Relaxed crystal structures

Bi2Ru2O7 (Fd-3m), relaxed in PBEsol:
{"group": "Fd-3m", "origin": 2, "cell": {"a": 10.248}, "sites": [["Bi", "16c", 0, 0, 0], ["Ru", "16d", 0.5, 0.5, 0.5], ["O", "8a", 0.125, 0.125, 0.125], ["O", "48f", 0.4223, 0.125, 0.125]]}

Yb2Ti2O7 (Fd-3m), relaxed in r2SCAN:
{"group": "Fd-3m", "origin": 2, "cell": {"a": 10.016}, "sites": [["Yb", "16c", 0, 0, 0], ["Ti", "16d", 0.5, 0.5, 0.5], ["O", "8a", 0.125, 0.125, 0.125], ["O", "48f", 0.4185, 0.125, 0.125]]}

Pb2Ir2O7 (Fd-3m), relaxed in r2SCAN:
{"group": "Fd-3m", "origin": 2, "cell": {"a": 10.274}, "sites": [["Pb", "16c", 0, 0, 0], ["Ir", "16d", 0.5, 0.5, 0.5], ["O", "8a", 0.125, 0.125, 0.125], ["O", "48f", 0.4207, 0.125, 0.125]]}

Bi2Ir2O7 (Fd-3m), relaxed in PBEsol:
{"group": "Fd-3m", "origin": 2, "cell": {"a": 10.304}, "sites": [["Bi", "16c", 0, 0, 0], ["Ir", "16d", 0.5, 0.5, 0.5], ["O", "8a", 0.125, 0.125, 0.125], ["O", "48f", 0.4195, 0.125, 0.125]]}
